Relaxed structures from a DFT study of the reaction GeH4(g) → GeH3* + H* (dissociative adsorption; GeH3 goes to the Ge atom and H to the Si atom) at two neighbouring rebonded atoms at a step's foot (bare Si and bare Ge) on otherwise H-covered Si(001)-2×1 with rebonded SB steps

They can include metastable forms and reference structures, such as a clean host or a free molecule. Learned potentials proposed many of the starting structures, and made any amorphous part.

A slab (Ge2H94Si203), relaxed in r2SCAN+rVV10 with the first 128 atoms held:
299
Lattice="15.3748 0 0 0 30.7495 0 0 0 25" pbc="T T F"
H 1.922 0.789 6
H 5.766 0.789 6
H 9.609 0.789 6
H 13.453 0.789 6
H 1.922 3.055 6
H 5.766 3.055 6
H 9.609 3.055 6
H 13.453 3.055 6
H 1.922 4.633 6
H 5.766 4.633 6
H 9.609 4.633 6
H 13.453 4.633 6
H 1.922 6.899 6
H 5.766 6.899 6
H 9.609 6.899 6
H 13.453 6.899 6
H 1.922 8.476 6
H 5.766 8.476 6
H 9.609 8.476 6
H 13.453 8.476 6
H 1.922 10.742 6
H 5.766 10.742 6
H 9.609 10.742 6
H 13.453 10.742 6
H 1.922 12.32 6
H 5.766 12.32 6
H 9.609 12.32 6
H 13.453 12.32 6
H 1.922 14.586 6
H 5.766 14.586 6
H 9.609 14.586 6
H 13.453 14.586 6
H 1.922 16.164 6
H 5.766 16.164 6
H 9.609 16.164 6
H 13.453 16.164 6
H 1.922 18.43 6
H 5.766 18.43 6
H 9.609 18.43 6
H 13.453 18.43 6
H 1.922 20.007 6
H 5.766 20.007 6
H 9.609 20.007 6
H 13.453 20.007 6
H 1.922 22.273 6
H 5.766 22.273 6
H 9.609 22.273 6
H 13.453 22.273 6
H 1.922 23.851 6
H 5.766 23.851 6
H 9.609 23.851 6
H 13.453 23.851 6
H 1.922 26.117 6
H 5.766 26.117 6
H 9.609 26.117 6
H 13.453 26.117 6
H 1.922 27.695 6
H 5.766 27.695 6
H 9.609 27.695 6
H 13.453 27.695 6
H 1.922 29.961 6
H 5.766 29.961 6
H 9.609 29.961 6
H 13.453 29.961 6
Si 1.922 1.922 6.968
Si 5.766 1.922 6.968
Si 9.609 1.922 6.968
Si 13.453 1.922 6.968
Si 1.922 5.766 6.968
Si 5.766 5.766 6.968
Si 9.609 5.766 6.968
Si 13.453 5.766 6.968
Si 1.922 9.609 6.968
Si 5.766 9.609 6.968
Si 9.609 9.609 6.968
Si 13.453 9.609 6.968
Si 1.922 13.453 6.968
Si 5.766 13.453 6.968
Si 9.609 13.453 6.968
Si 13.453 13.453 6.968
Si 1.922 17.297 6.968
Si 5.766 17.297 6.968
Si 9.609 17.297 6.968
Si 13.453 17.297 6.968
Si 1.922 21.14 6.968
Si 5.766 21.14 6.968
Si 9.609 21.14 6.968
Si 13.453 21.14 6.968
Si 1.922 24.984 6.968
Si 5.766 24.984 6.968
Si 9.609 24.984 6.968
Si 13.453 24.984 6.968
Si 1.922 28.828 6.968
Si 5.766 28.828 6.968
Si 9.609 28.828 6.968
Si 13.453 28.828 6.968
Si 0 1.922 8.327
Si 3.844 1.922 8.327
Si 7.687 1.922 8.327
Si 11.531 1.922 8.327
Si 0 5.766 8.327
Si 3.844 5.766 8.327
Si 7.687 5.766 8.327
Si 11.531 5.766 8.327
Si 0 9.609 8.327
Si 3.844 9.609 8.327
Si 7.687 9.609 8.327
Si 11.531 9.609 8.327
Si 0 13.453 8.327
Si 3.844 13.453 8.327
Si 7.687 13.453 8.327
Si 11.531 13.453 8.327
Si 0 17.297 8.327
Si 3.844 17.297 8.327
Si 7.687 17.297 8.327
Si 11.531 17.297 8.327
Si 0 21.14 8.327
Si 3.844 21.14 8.327
Si 7.687 21.14 8.327
Si 11.531 21.14 8.327
Si 0 24.984 8.327
Si 3.844 24.984 8.327
Si 7.687 24.984 8.327
Si 11.531 24.984 8.327
Si 0 28.828 8.327
Si 3.844 28.828 8.327
Si 7.687 28.828 8.327
Si 11.531 28.828 8.327
Si 3.841 3.844 9.63
Si 7.688 3.844 9.63
Si 11.532 3.844 9.629
Si 15.373 3.844 9.629
Si 3.856 11.524 9.617
Si 7.687 11.529 9.617
Si 11.566 11.527 9.617
Si 15.338 11.527 9.624
Si 3.863 26.911 9.616
Si 7.668 26.911 9.615
Si 11.551 26.911 9.615
Si 15.355 26.911 9.615
Si 3.864 15.381 9.669
Si 7.667 15.38 9.669
Si 11.56 15.381 9.67
Si 15.345 15.38 9.669
Si 3.875 19.219 9.711
Si 7.655 19.219 9.71
Si 11.565 19.219 9.71
Si 15.341 19.219 9.71
Si 3.868 23.057 9.669
Si 7.662 23.057 9.668
Si 11.556 23.057 9.668
Si 15.35 23.057 9.668
Si 3.836 7.715 9.79
Si 7.691 7.715 9.786
Si 11.543 7.714 9.794
Si 15.365 7.718 9.796
Si 3.844 30.719 9.794
Si 7.685 30.719 9.794
Si 11.534 30.719 9.793
Si 15.372 30.719 9.794
Si 1.92 3.843 10.944
Si 5.765 3.839 10.943
Si 9.61 3.844 10.945
Si 13.452 3.846 10.946
Si 1.913 11.495 10.869
Si 9.627 11.505 10.877
Si 5.776 11.588 10.949
Si 1.921 26.939 10.869
Si 9.609 26.941 10.868
Si 13.444 11.562 10.989
Si 1.918 15.379 10.953
Si 9.612 15.383 10.954
Si 1.921 19.218 11.006
Si 9.61 19.222 11.004
Si 1.921 23.056 10.953
Si 9.609 23.058 10.951
Si 5.765 26.857 10.957
Si 13.453 26.858 10.957
Si 5.766 15.437 11.066
Si 13.452 15.413 11.082
Si 5.765 23.01 11.072
Si 13.453 23.009 11.072
Si 1.918 7.759 11.233
Si 5.765 7.756 11.223
Si 9.61 7.76 11.22
Si 5.765 19.221 11.173
Si 13.454 19.217 11.173
Si 1.921 30.678 11.234
Si 5.764 30.656 11.243
Si 9.61 30.678 11.232
Si 13.453 30.66 11.245
Si 13.455 7.803 11.259
Si 1.908 13.391 12.162
Si 9.661 13.402 12.174
Si 1.921 25.043 12.161
Si 9.609 25.045 12.16
Si 5.752 13.478 12.333
Si 1.919 17.268 12.304
Si 9.614 17.275 12.302
Si 1.921 21.167 12.304
Si 9.61 21.171 12.303
Si 5.765 24.967 12.338
Si 13.453 24.967 12.337
Si 1.919 2.009 12.428
Si 5.762 1.999 12.424
Si 9.613 2.008 12.426
Si 13.452 2.005 12.426
Si 1.918 5.679 12.427
Si 5.762 5.678 12.428
Si 9.612 5.683 12.425
Si 13.453 5.694 12.418
Si 13.425 13.461 12.359
Si 1.91 9.847 12.527
Si 5.731 9.849 12.538
Si 9.756 9.832 12.511
Si 1.921 28.588 12.525
Si 9.609 28.589 12.525
Si 13.379 9.88 12.605
Si 5.763 17.276 12.557
Si 13.451 17.271 12.552
Si 5.765 21.166 12.556
Si 13.453 21.165 12.554
Si 5.765 28.557 12.559
Si 13.453 28.558 12.559
Si 7.766 10.707 13.413
Si 7.761 13.208 13.534
Si 3.843 2.635 13.641
Si 7.686 2.627 13.635
Si 11.533 2.642 13.642
Si 15.371 2.64 13.642
Si 3.84 5.046 13.641
Si 7.688 5.036 13.631
Si 11.536 5.054 13.638
Si 15.368 5.051 13.64
Si 0.049 13.12 13.567
Si 3.772 13.141 13.566
Si 11.47 13.1 13.633
Si 0.062 25.303 13.567
Si 3.781 25.303 13.567
Si 7.75 25.305 13.566
Si 11.469 25.306 13.566
Si 3.809 10.646 13.733
Si 15.371 10.613 13.729
Si 0.023 27.802 13.736
Si 3.819 27.801 13.736
Si 7.711 27.803 13.736
Si 11.507 27.804 13.736
Si 0.112 17.177 13.803
Si 3.725 17.182 13.803
Si 7.805 17.196 13.799
Si 11.418 17.195 13.805
Si 0.114 21.255 13.803
Si 3.727 21.256 13.803
Si 7.803 21.262 13.802
Si 11.416 21.264 13.802
Ge 11.5 10.48 14.173
Si 0.703 15.058 14.896
Si 3.124 15.072 14.903
Si 8.428 15.103 14.913
Si 10.847 15.081 14.89
Si 0.711 23.369 14.9
Si 3.131 23.369 14.9
Si 8.399 23.374 14.9
Si 10.82 23.375 14.9
H -0.001 2.113 15.04
H 3.845 2.111 15.04
H 7.686 2.112 15.037
H 11.53 2.116 15.04
H 7.679 5.541 15.04
H 3.846 5.574 15.039
H 11.529 5.58 15.037
H 15.372 5.576 15.038
H 8.895 7.965 15.043
Si 0.712 19.216 14.979
Si 3.127 19.219 14.98
Si 8.405 19.229 14.982
Si 10.82 19.23 14.978
H 0.052 10.139 15.145
H 3.83 10.144 15.14
H 7.869 10.248 15.14
H 0.039 28.294 15.146
H 3.804 28.293 15.146
H 7.727 28.295 15.145
H 11.491 28.295 15.145
H 6.53 8.324 15.891
Ge 7.965 8.814 15.88
H 0.227 15.068 16.312
H 3.614 15.067 16.314
H 7.91 15.074 16.314
H 11.303 15.112 16.314
H 0.227 23.369 16.313
H 3.615 23.369 16.314
H 7.914 23.373 16.313
H 11.304 23.374 16.313
H 0.22 19.219 16.39
H 3.621 19.218 16.39
H 7.908 19.226 16.39
H 11.312 19.231 16.389
H 8.502 9.159 17.256

A slab (Ge2H94Si203), relaxed in r2SCAN+rVV10 with the first 128 atoms held:
299
Lattice="15.3748 0 0 0 30.7495 0 0 0 25" pbc="T T F"
H 1.922 0.789 6
H 5.766 0.789 6
H 9.609 0.789 6
H 13.453 0.789 6
H 1.922 3.055 6
H 5.766 3.055 6
H 9.609 3.055 6
H 13.453 3.055 6
H 1.922 4.633 6
H 5.766 4.633 6
H 9.609 4.633 6
H 13.453 4.633 6
H 1.922 6.899 6
H 5.766 6.899 6
H 9.609 6.899 6
H 13.453 6.899 6
H 1.922 8.476 6
H 5.766 8.476 6
H 9.609 8.476 6
H 13.453 8.476 6
H 1.922 10.742 6
H 5.766 10.742 6
H 9.609 10.742 6
H 13.453 10.742 6
H 1.922 12.32 6
H 5.766 12.32 6
H 9.609 12.32 6
H 13.453 12.32 6
H 1.922 14.586 6
H 5.766 14.586 6
H 9.609 14.586 6
H 13.453 14.586 6
H 1.922 16.164 6
H 5.766 16.164 6
H 9.609 16.164 6
H 13.453 16.164 6
H 1.922 18.43 6
H 5.766 18.43 6
H 9.609 18.43 6
H 13.453 18.43 6
H 1.922 20.007 6
H 5.766 20.007 6
H 9.609 20.007 6
H 13.453 20.007 6
H 1.922 22.273 6
H 5.766 22.273 6
H 9.609 22.273 6
H 13.453 22.273 6
H 1.922 23.851 6
H 5.766 23.851 6
H 9.609 23.851 6
H 13.453 23.851 6
H 1.922 26.117 6
H 5.766 26.117 6
H 9.609 26.117 6
H 13.453 26.117 6
H 1.922 27.695 6
H 5.766 27.695 6
H 9.609 27.695 6
H 13.453 27.695 6
H 1.922 29.961 6
H 5.766 29.961 6
H 9.609 29.961 6
H 13.453 29.961 6
Si 1.922 1.922 6.968
Si 5.766 1.922 6.968
Si 9.609 1.922 6.968
Si 13.453 1.922 6.968
Si 1.922 5.766 6.968
Si 5.766 5.766 6.968
Si 9.609 5.766 6.968
Si 13.453 5.766 6.968
Si 1.922 9.609 6.968
Si 5.766 9.609 6.968
Si 9.609 9.609 6.968
Si 13.453 9.609 6.968
Si 1.922 13.453 6.968
Si 5.766 13.453 6.968
Si 9.609 13.453 6.968
Si 13.453 13.453 6.968
Si 1.922 17.297 6.968
Si 5.766 17.297 6.968
Si 9.609 17.297 6.968
Si 13.453 17.297 6.968
Si 1.922 21.14 6.968
Si 5.766 21.14 6.968
Si 9.609 21.14 6.968
Si 13.453 21.14 6.968
Si 1.922 24.984 6.968
Si 5.766 24.984 6.968
Si 9.609 24.984 6.968
Si 13.453 24.984 6.968
Si 1.922 28.828 6.968
Si 5.766 28.828 6.968
Si 9.609 28.828 6.968
Si 13.453 28.828 6.968
Si 0 1.922 8.327
Si 3.844 1.922 8.327
Si 7.687 1.922 8.327
Si 11.531 1.922 8.327
Si 0 5.766 8.327
Si 3.844 5.766 8.327
Si 7.687 5.766 8.327
Si 11.531 5.766 8.327
Si 0 9.609 8.327
Si 3.844 9.609 8.327
Si 7.687 9.609 8.327
Si 11.531 9.609 8.327
Si 0 13.453 8.327
Si 3.844 13.453 8.327
Si 7.687 13.453 8.327
Si 11.531 13.453 8.327
Si 0 17.297 8.327
Si 3.844 17.297 8.327
Si 7.687 17.297 8.327
Si 11.531 17.297 8.327
Si 0 21.14 8.327
Si 3.844 21.14 8.327
Si 7.687 21.14 8.327
Si 11.531 21.14 8.327
Si 0 24.984 8.327
Si 3.844 24.984 8.327
Si 7.687 24.984 8.327
Si 11.531 24.984 8.327
Si 0 28.828 8.327
Si 3.844 28.828 8.327
Si 7.687 28.828 8.327
Si 11.531 28.828 8.327
Si -0.001 3.844 9.629
Si 3.843 3.844 9.63
Si 7.689 3.844 9.63
Si 11.533 3.843 9.629
Si 3.853 11.525 9.615
Si 7.685 11.528 9.619
Si 11.56 11.525 9.622
Si 15.336 11.527 9.621
Si 3.863 26.911 9.616
Si 7.668 26.911 9.616
Si 11.551 26.911 9.615
Si 15.355 26.911 9.615
Si 3.864 15.381 9.668
Si 7.666 15.38 9.668
Si 11.56 15.381 9.67
Si 15.345 15.38 9.669
Si 3.875 19.219 9.711
Si 7.655 19.219 9.71
Si 11.565 19.219 9.71
Si 15.341 19.219 9.71
Si 3.868 23.057 9.669
Si 7.662 23.057 9.668
Si 11.556 23.057 9.668
Si 15.35 23.057 9.668
Si 3.838 7.715 9.789
Si 7.693 7.715 9.787
Si 11.546 7.715 9.793
Si 15.366 7.717 9.794
Si 3.845 30.719 9.795
Si 7.686 30.719 9.795
Si 11.534 30.719 9.794
Si 15.373 30.719 9.794
Si 1.921 3.844 10.944
Si 5.766 3.841 10.943
Si 9.611 3.842 10.943
Si 13.453 3.846 10.945
Si 1.91 11.497 10.865
Si 9.619 11.5 10.892
Si 5.771 11.591 10.946
Si 1.922 26.94 10.869
Si 9.609 26.941 10.868
Si 13.443 11.562 10.988
Si 1.917 15.38 10.953
Si 9.613 15.383 10.953
Si 1.921 19.218 11.006
Si 9.609 19.222 11.004
Si 1.921 23.056 10.953
Si 9.609 23.058 10.952
Si 5.765 26.858 10.957
Si 13.453 26.858 10.957
Si 5.765 15.439 11.065
Si 13.452 15.414 11.082
Si 5.765 23.01 11.072
Si 13.453 23.01 11.072
Si 1.919 7.757 11.23
Si 5.766 7.757 11.222
Si 9.614 7.754 11.219
Si 5.765 19.221 11.173
Si 13.454 19.217 11.173
Si 1.922 30.679 11.234
Si 5.766 30.659 11.245
Si 9.61 30.679 11.234
Si 13.453 30.66 11.245
Si 13.458 7.801 11.257
Si 1.907 13.392 12.161
Si 9.659 13.405 12.177
Si 1.921 25.043 12.161
Si 9.609 25.045 12.16
Si 5.752 13.481 12.331
Si 1.918 17.268 12.303
Si 9.614 17.274 12.302
Si 1.921 21.167 12.304
Si 9.609 21.171 12.303
Si 5.765 24.967 12.338
Si 13.453 24.967 12.337
Si 1.921 2.01 12.429
Si 5.766 2.003 12.428
Si 9.612 2.01 12.429
Si 13.454 2.004 12.425
Si 1.919 5.679 12.427
Si 5.765 5.68 12.427
Si 9.616 5.68 12.422
Si 13.454 5.694 12.417
Si 13.424 13.461 12.358
Si 1.91 9.847 12.519
Si 9.77 9.815 12.53
Si 5.734 9.852 12.533
Si 1.922 28.588 12.525
Si 9.609 28.589 12.525
Si 13.386 9.879 12.599
Si 5.763 17.276 12.557
Si 13.451 17.271 12.552
Si 5.765 21.167 12.556
Si 13.453 21.165 12.554
Si 5.765 28.558 12.559
Si 13.453 28.559 12.559
Si 7.773 10.711 13.401
Si 7.759 13.204 13.534
Si 3.845 2.639 13.641
Si 7.688 2.639 13.64
Si 11.535 2.642 13.641
Si 15.373 2.641 13.641
Si 3.842 5.05 13.641
Si 7.692 5.05 13.634
Si 11.538 5.054 13.638
Si 15.369 5.051 13.639
Si 0.048 13.12 13.566
Si 3.773 13.143 13.564
Si 11.47 13.103 13.634
Si 0.062 25.303 13.567
Si 3.781 25.303 13.567
Si 7.75 25.305 13.566
Si 11.469 25.307 13.566
Si 0.001 10.613 13.726
Si 3.807 10.648 13.725
Si 0.023 27.802 13.736
Si 3.819 27.802 13.736
Si 7.711 27.803 13.736
Si 11.507 27.804 13.735
Si 0.112 17.178 13.803
Si 3.725 17.183 13.803
Si 7.804 17.195 13.8
Si 11.417 17.196 13.806
Si 0.114 21.256 13.803
Si 3.727 21.257 13.803
Si 7.803 21.262 13.802
Si 11.416 21.265 13.802
Ge 11.519 10.478 14.177
Si 0.702 15.058 14.895
Si 3.123 15.072 14.902
Si 8.427 15.101 14.913
Si 10.846 15.083 14.891
Si 0.711 23.369 14.9
Si 3.131 23.37 14.9
Si 8.399 23.374 14.9
Si 10.82 23.375 14.899
H 0 2.114 15.039
H 3.846 2.117 15.041
H 7.688 2.12 15.041
H 11.533 2.117 15.039
H -0.001 5.577 15.037
H 3.849 5.582 15.038
H 7.691 5.578 15.034
H 11.531 5.58 15.035
Si 0.712 19.216 14.979
Si 3.126 19.22 14.98
Si 8.405 19.229 14.981
Si 10.82 19.231 14.978
H 0.056 10.136 15.141
H 3.809 10.139 15.13
H 8.018 10.104 15.069
H 0.039 28.294 15.146
H 3.804 28.294 15.146
H 7.727 28.295 15.145
H 11.491 28.296 15.145
H 6.515 8.287 15.832
Ge 7.147 9.578 16.309
H 0.227 15.067 16.312
H 3.613 15.066 16.313
H 7.91 15.07 16.315
H 11.302 15.113 16.315
H 0.227 23.369 16.313
H 3.615 23.37 16.314
H 7.914 23.373 16.314
H 11.304 23.374 16.313
H 0.22 19.219 16.39
H 3.621 19.218 16.39
H 7.908 19.225 16.39
H 11.311 19.231 16.389
H 6.144 10.674 16.596
H 8.173 9.388 17.41

A slab (Ge2H94Si203), relaxed in r2SCAN+rVV10 with the first 128 atoms held:
299
Lattice="15.3748 0 0 0 30.7495 0 0 0 25" pbc="T T F"
H 1.922 0.789 6
H 5.766 0.789 6
H 9.609 0.789 6
H 13.453 0.789 6
H 1.922 3.055 6
H 5.766 3.055 6
H 9.609 3.055 6
H 13.453 3.055 6
H 1.922 4.633 6
H 5.766 4.633 6
H 9.609 4.633 6
H 13.453 4.633 6
H 1.922 6.899 6
H 5.766 6.899 6
H 9.609 6.899 6
H 13.453 6.899 6
H 1.922 8.476 6
H 5.766 8.476 6
H 9.609 8.476 6
H 13.453 8.476 6
H 1.922 10.742 6
H 5.766 10.742 6
H 9.609 10.742 6
H 13.453 10.742 6
H 1.922 12.32 6
H 5.766 12.32 6
H 9.609 12.32 6
H 13.453 12.32 6
H 1.922 14.586 6
H 5.766 14.586 6
H 9.609 14.586 6
H 13.453 14.586 6
H 1.922 16.164 6
H 5.766 16.164 6
H 9.609 16.164 6
H 13.453 16.164 6
H 1.922 18.43 6
H 5.766 18.43 6
H 9.609 18.43 6
H 13.453 18.43 6
H 1.922 20.007 6
H 5.766 20.007 6
H 9.609 20.007 6
H 13.453 20.007 6
H 1.922 22.273 6
H 5.766 22.273 6
H 9.609 22.273 6
H 13.453 22.273 6
H 1.922 23.851 6
H 5.766 23.851 6
H 9.609 23.851 6
H 13.453 23.851 6
H 1.922 26.117 6
H 5.766 26.117 6
H 9.609 26.117 6
H 13.453 26.117 6
H 1.922 27.695 6
H 5.766 27.695 6
H 9.609 27.695 6
H 13.453 27.695 6
H 1.922 29.961 6
H 5.766 29.961 6
H 9.609 29.961 6
H 13.453 29.961 6
Si 1.922 1.922 6.968
Si 5.766 1.922 6.968
Si 9.609 1.922 6.968
Si 13.453 1.922 6.968
Si 1.922 5.766 6.968
Si 5.766 5.766 6.968
Si 9.609 5.766 6.968
Si 13.453 5.766 6.968
Si 1.922 9.609 6.968
Si 5.766 9.609 6.968
Si 9.609 9.609 6.968
Si 13.453 9.609 6.968
Si 1.922 13.453 6.968
Si 5.766 13.453 6.968
Si 9.609 13.453 6.968
Si 13.453 13.453 6.968
Si 1.922 17.297 6.968
Si 5.766 17.297 6.968
Si 9.609 17.297 6.968
Si 13.453 17.297 6.968
Si 1.922 21.14 6.968
Si 5.766 21.14 6.968
Si 9.609 21.14 6.968
Si 13.453 21.14 6.968
Si 1.922 24.984 6.968
Si 5.766 24.984 6.968
Si 9.609 24.984 6.968
Si 13.453 24.984 6.968
Si 1.922 28.828 6.968
Si 5.766 28.828 6.968
Si 9.609 28.828 6.968
Si 13.453 28.828 6.968
Si 0 1.922 8.327
Si 3.844 1.922 8.327
Si 7.687 1.922 8.327
Si 11.531 1.922 8.327
Si 0 5.766 8.327
Si 3.844 5.766 8.327
Si 7.687 5.766 8.327
Si 11.531 5.766 8.327
Si 0 9.609 8.327
Si 3.844 9.609 8.327
Si 7.687 9.609 8.327
Si 11.531 9.609 8.327
Si 0 13.453 8.327
Si 3.844 13.453 8.327
Si 7.687 13.453 8.327
Si 11.531 13.453 8.327
Si 0 17.297 8.327
Si 3.844 17.297 8.327
Si 7.687 17.297 8.327
Si 11.531 17.297 8.327
Si 0 21.14 8.327
Si 3.844 21.14 8.327
Si 7.687 21.14 8.327
Si 11.531 21.14 8.327
Si 0 24.984 8.327
Si 3.844 24.984 8.327
Si 7.687 24.984 8.327
Si 11.531 24.984 8.327
Si 0 28.828 8.327
Si 3.844 28.828 8.327
Si 7.687 28.828 8.327
Si 11.531 28.828 8.327
Si 0.003 3.843 9.63
Si 3.845 3.844 9.629
Si 7.687 3.844 9.63
Si 11.53 3.844 9.631
Si 3.876 11.527 9.618
Si 7.659 11.527 9.619
Si 11.543 11.527 9.616
Si 15.362 11.525 9.619
Si 3.863 26.911 9.615
Si 7.667 26.911 9.615
Si 11.55 26.911 9.616
Si 15.355 26.91 9.616
Si 3.873 15.38 9.669
Si 7.658 15.382 9.669
Si 11.553 15.38 9.669
Si 15.355 15.381 9.668
Si 3.876 19.219 9.71
Si 7.652 19.219 9.709
Si 11.563 19.218 9.711
Si 15.342 19.218 9.711
Si 3.868 23.057 9.668
Si 7.662 23.057 9.668
Si 11.556 23.057 9.669
Si 15.35 23.057 9.669
Si 0.011 7.713 9.787
Si 3.856 7.719 9.799
Si 7.672 7.712 9.79
Si 11.525 7.718 9.793
Si -0.001 30.719 9.794
Si 3.846 30.719 9.794
Si 7.685 30.719 9.794
Si 11.533 30.719 9.794
Si 1.924 3.843 10.944
Si 5.766 3.848 10.946
Si 9.608 3.844 10.946
Si 13.454 3.837 10.942
Si 1.932 11.496 10.868
Si 9.605 11.504 10.876
Si 1.922 26.939 10.869
Si 9.609 26.941 10.868
Si 5.77 11.564 10.977
Si 13.445 11.582 10.96
Si 1.926 15.379 10.953
Si 9.605 15.386 10.953
Si 1.922 19.218 11.006
Si 9.607 19.222 11.004
Si 1.922 23.056 10.953
Si 9.608 23.058 10.952
Si 5.765 26.858 10.957
Si 13.453 26.856 10.957
Si 5.766 15.417 11.08
Si 13.455 15.435 11.067
Si 5.765 23.01 11.072
Si 13.453 23.009 11.073
Si 13.46 7.749 11.221
Si 1.928 7.758 11.233
Si 9.594 7.754 11.224
Si 5.764 19.218 11.172
Si 13.452 19.22 11.174
Si 1.923 30.678 11.234
Si 5.765 30.66 11.245
Si 9.608 30.678 11.233
Si 13.454 30.656 11.244
Si 5.768 7.804 11.263
Si 1.937 13.391 12.162
Si 9.576 13.405 12.17
Si 1.922 25.043 12.161
Si 9.608 25.045 12.161
Si 5.787 13.46 12.348
Si 13.471 13.48 12.339
Si 1.923 17.268 12.304
Si 9.6 17.275 12.303
Si 1.921 21.167 12.304
Si 9.607 21.171 12.303
Si 5.765 24.967 12.337
Si 13.452 24.967 12.338
Si 1.925 2.009 12.428
Si 5.766 2.004 12.425
Si 9.607 2.008 12.427
Si 13.456 1.998 12.425
Si 1.926 5.678 12.428
Si 5.767 5.694 12.422
Si 9.604 5.68 12.43
Si 13.458 5.673 12.427
Si 1.946 9.848 12.524
Si 9.402 9.829 12.505
Si 13.517 9.832 12.537
Si 1.922 28.588 12.525
Si 9.609 28.589 12.525
Si 5.844 9.894 12.602
Si 5.764 17.272 12.551
Si 13.453 17.274 12.559
Si 5.764 21.165 12.554
Si 13.452 21.166 12.557
Si 5.765 28.558 12.559
Si 13.453 28.557 12.559
Ge 11.438 10.687 13.465
Si 11.464 13.251 13.545
Si 0.001 2.634 13.641
Si 3.847 2.64 13.641
Si 7.685 2.638 13.642
Si 11.533 2.631 13.636
Si 0.004 5.045 13.642
Si 7.681 5.05 13.643
Si 11.532 5.04 13.634
Si 3.851 5.051 13.64
Si 0.076 13.138 13.569
Si 3.796 13.122 13.568
Si 7.75 13.072 13.602
Si 0.062 25.303 13.567
Si 3.781 25.303 13.567
Si 7.749 25.305 13.566
Si 11.468 25.306 13.567
Si 0.052 10.641 13.736
Si 3.853 10.617 13.733
Si 0.024 27.801 13.736
Si 3.82 27.802 13.736
Si 7.71 27.803 13.736
Si 11.507 27.804 13.736
Si 0.118 17.181 13.805
Si 3.73 17.179 13.803
Si 7.795 17.183 13.805
Si 11.409 17.205 13.8
Si 0.115 21.256 13.804
Si 3.728 21.256 13.803
Si 7.8 21.26 13.802
Si 11.413 21.265 13.802
Si 7.701 10.521 14.049
Si 0.723 15.07 14.904
Si 3.143 15.06 14.896
Si 8.363 15.058 14.886
Si 10.782 15.122 14.921
Si 0.712 23.369 14.9
Si 3.132 23.369 14.9
Si 8.397 23.373 14.9
Si 10.817 23.375 14.9
H 0 2.109 15.039
H 3.846 2.113 15.039
H 7.687 2.11 15.039
H 11.533 2.114 15.037
H 11.543 5.549 15.04
H 3.845 5.575 15.039
H 7.686 5.574 15.042
H 15.373 5.573 15.039
Si 0.716 19.219 14.981
Si 3.131 19.217 14.979
Si 8.394 19.223 14.979
Si 10.809 19.235 14.982
H 0.039 10.14 15.142
H 3.797 10.141 15.148
H 0.039 28.293 15.146
H 3.804 28.293 15.146
H 7.727 28.295 15.145
H 11.491 28.295 15.145
H 10.077 7.876 15.223
H 11.134 10.138 15.31
Ge 10.86 8.803 16.13
H 0.234 15.065 16.316
H 3.621 15.069 16.312
H 7.898 15.086 16.307
H 11.295 15.093 16.324
H 0.227 23.369 16.314
H 3.616 23.369 16.313
H 7.912 23.373 16.313
H 11.302 23.373 16.314
H 12.254 8.275 16.427
H 0.222 19.218 16.391
H 3.623 19.219 16.389
H 7.903 19.227 16.389
H 11.306 19.228 16.391
H 10.114 9.202 17.387
